Relaxed surfaces of Ta7C6B2 (P-3m1)

Miller indices refer to the conventional cell with roughly a = 3.1 Å, c = 18.8 Å. A slab's termination, or an adsorbate's site, needn't be the most stable one. Unless it was free, the lattice is the bulk crystal's, which may come from another functional.

A (10-15) slab (10 B, 30 C and 35 Ta atoms), relaxed in r2SCAN:
75
Lattice="3.1367 0 0 1.5683 23.2298 0 0 0 24.4372" pbc="T T F"
B 1.568 7.171 7.538
C 1.568 10.558 7.658
C 1.568 13.731 7.679
C 1.568 16.904 7.696
C 1.568 20.075 7.7
C 3.136 0.041 7.781
C 3.136 3.184 7.841
B 3.136 6.571 7.845
Ta 3.137 9.021 7.837
Ta 3.136 12.138 7.871
Ta 3.136 15.31 7.882
Ta 3.137 18.488 7.901
Ta 3.137 21.655 7.934
Ta 1.568 1.62 7.988
Ta 1.568 4.755 8.1
B 3.137 5.548 9.724
C 3.136 8.956 9.943
Ta 1.568 7.37 9.95
Ta 1.568 10.542 9.96
C 3.136 12.129 9.969
Ta 1.568 13.74 9.987
C 3.136 15.303 9.986
Ta 1.568 16.862 10
C 3.137 18.469 9.993
Ta 1.568 20.086 10.009
C 3.137 21.636 10.042
C 1.568 1.568 10.051
Ta 1.568 23.163 10.077
Ta 3.137 3.199 10.178
B 1.568 5.006 10.409
B 1.568 3.946 11.876
Ta 3.138 5.787 12.106
C 1.569 7.385 12.16
Ta 3.136 8.977 12.172
C 1.568 10.546 12.186
Ta 3.137 12.122 12.204
C 1.568 13.702 12.214
Ta 3.137 15.288 12.219
C 1.568 16.875 12.223
Ta 3.137 18.455 12.233
Ta 1.567 1.56 12.331
C 1.568 20.031 12.251
Ta 3.137 21.599 12.266
C 1.568 23.192 12.277
B 3.137 3.401 12.562
B 3.137 2.341 14.028
Ta 1.568 4.148 14.259
C 3.137 5.779 14.386
Ta 1.568 7.413 14.36
C 3.136 8.941 14.395
Ta 1.569 10.491 14.428
C 3.137 12.108 14.444
Ta 1.569 13.715 14.437
C 3.137 15.274 14.451
Ta 1.569 16.837 14.451
C 3.137 18.448 14.468
Ta 1.569 20.035 14.477
C 3.137 21.621 14.494
Ta 1.568 23.206 14.487
B 1.568 1.799 14.713
Ta 3.137 2.592 16.337
Ta 3.137 5.727 16.45
Ta 3.137 8.922 16.503
Ta 3.136 12.089 16.537
B 1.569 0.776 16.592
C 1.569 4.163 16.597
Ta 3.137 15.266 16.556
Ta 3.137 18.439 16.566
Ta 3.137 21.555 16.601
C 1.569 7.306 16.656
C 1.569 10.502 16.737
C 1.568 13.673 16.741
C 1.568 16.845 16.759
C 1.568 20.018 16.78
B 3.137 0.176 16.9

A (10-13) slab (10 B, 30 C and 35 Ta atoms), relaxed in r2SCAN:
75
Lattice="3.1367 0 0 1.5683 20.5319 0 0 0 28.6631" pbc="T T F"
C 1.568 5.474 7.723
Ta 3.137 6.928 7.701
Ta 3.137 3.985 8.253
C 1.568 2.44 8.359
Ta 3.137 0.955 8.855
B 1.568 8.201 8.933
C 3.137 19.897 8.958
Ta 1.568 18.404 9.462
C 3.137 16.841 9.57
B 3.137 8.05 9.688
Ta 1.568 6.047 10.017
Ta 1.568 15.334 10.088
C 3.137 13.754 10.195
C 3.137 4.448 10.266
Ta 1.568 2.895 10.657
Ta 1.569 12.267 10.707
C 3.137 1.38 10.884
C 3.137 10.722 10.877
Ta 1.569 9.166 11.158
Ta 3.137 20.396 11.24
B 3.137 7.253 11.426
C 1.568 18.832 11.511
Ta 3.137 17.271 11.844
B 1.569 6.869 12.244
C 1.568 15.762 12.156
Ta 3.137 4.963 12.464
Ta 3.136 14.251 12.455
C 1.568 3.408 12.79
C 1.568 12.658 12.763
Ta 3.137 1.819 13.029
Ta 3.138 11.088 13.094
C 1.569 0.317 13.414
C 1.569 9.589 13.416
Ta 3.137 8.031 13.686
Ta 1.569 19.304 13.715
B 1.568 6.151 13.929
C 3.136 17.767 14.017
Ta 1.568 16.219 14.332
C 3.137 14.672 14.646
B 3.137 5.755 14.734
Ta 1.568 13.134 14.948
Ta 1.568 3.875 14.977
C 3.136 2.318 15.248
C 3.136 11.589 15.249
Ta 1.567 0.819 15.569
Ta 1.568 10.087 15.634
C 3.137 8.499 15.873
C 1.568 19.78 15.9
Ta 1.568 6.944 16.199
Ta 3.137 18.187 16.208
B 3.136 5.037 16.42
C 1.569 16.676 16.507
Ta 3.137 15.167 16.819
B 1.568 4.653 17.237
C 1.568 13.606 17.152
Ta 3.137 12.042 17.423
Ta 3.136 2.741 17.505
C 1.568 1.184 17.786
C 1.568 10.526 17.779
Ta 3.137 9.011 18.006
Ta 1.568 20.171 17.956
C 1.568 7.459 18.397
C 3.136 18.684 18.468
Ta 3.137 5.859 18.646
Ta 1.568 17.104 18.575
B 1.568 3.857 18.975
C 3.137 15.598 19.093
Ta 1.568 14.034 19.201
B 3.137 3.706 19.73
C 3.137 12.541 19.705
Ta 1.568 10.951 19.808
C 3.137 9.466 20.304
Ta 1.568 7.921 20.41
C 3.137 6.433 20.941
Ta 1.568 4.978 20.962
